Relaxed structures from a DFT study of a regular O atom near the interface of amorphous HfO2 on amorphous InGaZn4O7

They can include metastable forms and reference structures, such as a clean host or a free molecule. Learned potentials proposed many of the starting structures, and made any amorphous part.

A reaction's end (Ga11HHf40In11O157Zn44, charge +1), relaxed in HSE06:
264
Lattice="11 0 0 0 11 0 0 0 26.5684" pbc="T T T"
O 4.371 8.642 0.142
O 0.039 7.193 0.547
O 2.943 6.554 0.615
In 1.493 2.535 0.826
Zn 2.463 8.475 0.83
O 6.806 8.982 0.836
O 9.723 9.52 0.846
Zn 0.125 10.86 1.009
Zn 7.349 7.099 1.091
Zn 5.926 1.801 1.4
O 1.344 4.504 1.421
O 6.098 5.606 1.352
In 8.002 10.533 1.523
O 5.147 10.992 1.485
O 1.778 10.01 1.589
O 10.87 1.635 1.987
Zn 4.334 6.144 1.973
Zn 3.314 0.052 2.158
O 7.835 1.446 2.248
Zn 10.183 7.945 2.176
Zn 5.597 9.216 2.387
O 2.629 1.864 2.452
O 5.42 3.221 2.59
Ga 9.302 2.384 2.749
O 8.875 4.14 2.683
Zn 6.885 4.423 2.715
O 8.447 7.248 2.764
O 4.408 7.863 3.018
H 3.575 8.338 3.139
Zn 1.47 5.168 3.178
O 7.085 9.973 3.535
O 3.452 5.449 3.633
Zn 0.992 1.829 3.699
In 3.747 3.199 3.707
O 0.123 6.481 3.672
O 10.302 9.152 3.913
O 3.972 10.529 3.999
In 9.048 5.704 4.125
Zn 5.774 0.187 4.387
O 1.739 3.526 4.401
Zn 8.226 8.671 4.406
O 9.975 1.867 4.476
O 7.098 4.87 4.647
O 2.263 8.259 4.583
Zn 10.149 10.928 4.717
Ga 0.436 7.932 4.765
Ga 3.53 6.801 4.949
O 5.012 2.044 5.02
O 1.288 0.27 5.088
Ga 2.745 9.985 5.187
Zn 6.363 3.338 5.479
O 8.31 7.191 5.657
O 5.038 7.297 5.838
Zn 1.027 4.623 5.891
O 10.046 4.937 5.86
Zn 9.564 3.035 6.087
Zn 6.566 6.11 6.137
O 8.912 10.393 6.103
O 2.403 6.003 6.324
O 6.011 10.817 6.372
Ga 1.198 1.313 6.645
O 0.139 7.912 6.575
O 7.772 2.392 6.724
Zn 4.685 1.3 6.767
Zn 5.358 8.959 6.788
Ga 7.689 0.478 6.935
O 0.476 2.96 6.915
O 5.351 4.45 6.901
O 3.288 9.463 6.897
In 9.476 6.561 7.321
O 2.864 1.097 7.396
Zn 10.203 9.547 7.365
Zn 3.742 5.232 7.608
Zn 1.965 7.639 7.645
O 0.119 0.277 7.712
O 7.626 5.525 7.971
In 6.594 3.634 8.421
O 6.348 8.329 8.384
O 5.244 2.001 8.506
Ga 2.671 10.45 8.482
O 7.699 0.243 8.742
Zn 0.639 3.869 8.718
O 10.697 5.568 8.722
O 9.406 8.374 8.739
O 2.605 4.13 8.933
O 3.47 6.883 8.876
O 1.454 9.099 8.871
Zn 3.332 2.338 9.222
Ga 0.252 0.91 9.444
Zn 4.636 8.338 9.505
Zn 5.75 0.515 9.619
In 6.744 6.449 9.616
O 4.194 10.236 9.605
O 2.054 0.775 9.829
O 10.686 2.579 9.806
In 7.713 9.333 9.801
O 5.339 4.9 10.014
In 10.928 8.942 10.315
Zn 8.266 1.352 10.423
O 7.369 3.125 10.392
O 10.111 10.874 10.384
In 3.297 5.51 10.492
Ga 10.285 5.92 10.455
O 8.437 6.115 10.865
O 6.071 7.975 10.874
O 4.08 2.089 11.049
O 0.526 7.122 11.064
O 6.924 10.976 11.09
Zn 5.571 3.355 11.361
O 8.942 8.86 11.483
In 3.328 10.987 11.54
Zn 8.43 4.267 11.631
O 10.427 4.556 11.704
Zn 10.766 2.628 11.767
O 1.589 9.821 11.934
O 2.297 4.61 12.099
O 3.705 6.942 12.053
Zn 2.05 7.973 12.172
Zn 9.405 10.626 12.239
O 9.077 1.61 12.287
Zn 2.752 2.676 12.406
Zn 8.298 7.383 12.543
Ga 5.163 7.961 12.585
O 4.715 9.751 12.578
Zn 6.369 10.798 12.939
O 1.022 1.844 12.97
Zn 0.534 5.471 13.079
O 5.141 4.027 13.161
O 6.543 7.04 13.426
O 3.721 0.95 13.457
O 8.176 4.113 13.553
Zn 3.476 5.105 13.643
Zn 1.037 10.875 13.694
O 6.538 1.63 13.775
O 1.385 7.139 13.778
Ga 8.266 2.286 13.856
O 9.556 6.665 13.876
O 10.195 9.986 13.874
Zn 6.488 5.096 13.976
Zn 10.737 8.137 14.337
O 7.166 9.607 14.282
O 2.953 3.207 14.408
O 10.921 4.279 14.638
Zn 4.069 10.276 14.607
Hf 4.807 2.247 14.676
O 4.511 8.218 14.713
O 2.178 9.743 14.895
Hf 1.126 2.702 14.975
O 9.297 1.544 15.179
Hf 9.277 5.275 15.354
O 3.096 5.775 15.441
Hf 2.569 7.733 15.419
Hf 8.738 10.346 15.372
Hf 6.507 7.862 15.522
O 0.964 0.873 15.598
O 7.267 5.912 15.612
O 4.766 0.707 16.016
O 5.099 3.788 16.03
O 8.471 8.362 16.105
O 8.189 3.781 16.231
O 0.639 7.964 16.16
O 7.532 0.481 16.545
O 10.242 10.017 16.622
O 1.815 3.329 16.8
Hf 1.302 10.293 16.864
O 5.384 6.588 17.01
O 5.869 9.12 17
Hf 3.377 4.638 17.109
O 9.816 6.046 17.138
Hf 8.722 2.087 17.218
O 2.897 8.781 17.188
Hf 6.588 4.733 17.366
Hf 10.087 8.059 17.459
Hf 5.844 0.085 17.656
O 1.932 0.717 18.074
O 10.236 3.527 18.057
Hf 4.473 7.944 18.177
O 10.141 1.052 18.292
O 7.237 2.879 18.327
O 2.971 6.233 18.304
Hf 0.899 2.323 18.496
O 4.875 4.276 18.486
O 0.316 9.412 18.644
O 7.671 5.826 18.744
O 8.741 8.682 18.916
O 7.488 0.302 19.005
O 4.731 9.894 18.958
O 5.09 1.502 19.206
O 2.312 3.811 19.2
Hf 9.537 5.106 19.18
O 0.311 6.886 19.351
Hf 9.353 10.622 19.554
O 5.628 7.438 19.831
Hf 4.178 3.24 20.071
Hf 1.858 5.698 20.053
Hf 7.19 1.992 20.306
Hf 7.652 7.695 20.281
O 8.636 3.638 20.377
Hf 1.058 8.771 20.365
O 0.609 2.013 20.505
O 2.386 10.318 20.545
Hf 4.343 10.983 20.539
O 2.76 7.581 20.6
O 10.933 4.689 20.729
O 8.967 1.125 20.85
O 8.982 6.414 20.914
O 10.865 10.345 21.045
O 3.31 1.678 21.149
O 5.884 3.426 21.099
O 3.559 5.005 21.181
O 8.337 9.522 21.287
O 6.146 0.523 21.426
Hf 9.995 2.739 21.557
Hf 4.679 7.4 21.659
Hf 1.567 0.726 21.796
O 4.708 9.454 21.871
O 10.937 7.999 22.082
O 6.706 7.983 22.155
O 1.401 5.976 22.314
Hf 10.23 5.891 22.421
O 7.826 2.541 22.67
O 5.7 5.901 22.669
Hf 6.569 10.042 22.702
Hf 9.85 9.885 22.824
O 10.84 1.158 22.942
O 1.71 3.299 22.953
Hf 6.522 4.083 22.956
O 1.65 9.731 22.975
Hf 2.949 4.699 23.121
O 10.279 3.949 23.186
O 8.262 5.502 23.401
O 3.549 7.36 23.356
Hf 1.511 7.732 23.471
O 4.605 3.491 23.616
O 8.253 10.892 23.559
O 2.378 1.034 23.726
O 8.806 8.301 23.81
Hf 7.124 7.079 24.085
O 5.698 0.588 24.23
Hf 0.513 2.513 24.466
O 10.966 6.735 24.501
O 5.974 8.855 24.494
Hf 7.742 1.533 24.628
O 10.792 9.665 24.698
Hf 4.049 1.906 24.84
O 2.495 5.732 24.843
Zn 9.109 4.169 24.879
Hf 1.812 10.501 24.91
O 7.154 3.6 24.96
O 9.52 2.126 25.091
O 5.626 6.121 25.273
O 2.143 8.477 25.311
Hf 3.986 7.198 25.407
O 2.379 2.938 25.562
Hf 9.846 8.118 25.639
O 3.621 0.04 25.74
O 10.965 4.142 25.719
O 8.222 6.967 25.907
O 0.804 0.916 26.005
Hf 5.536 10.207 26.027
O 7.251 0.415 26.294
Zn 5.891 4.413 26.293
O 5.087 2.619 26.371
Hf 1.097 5.659 26.351
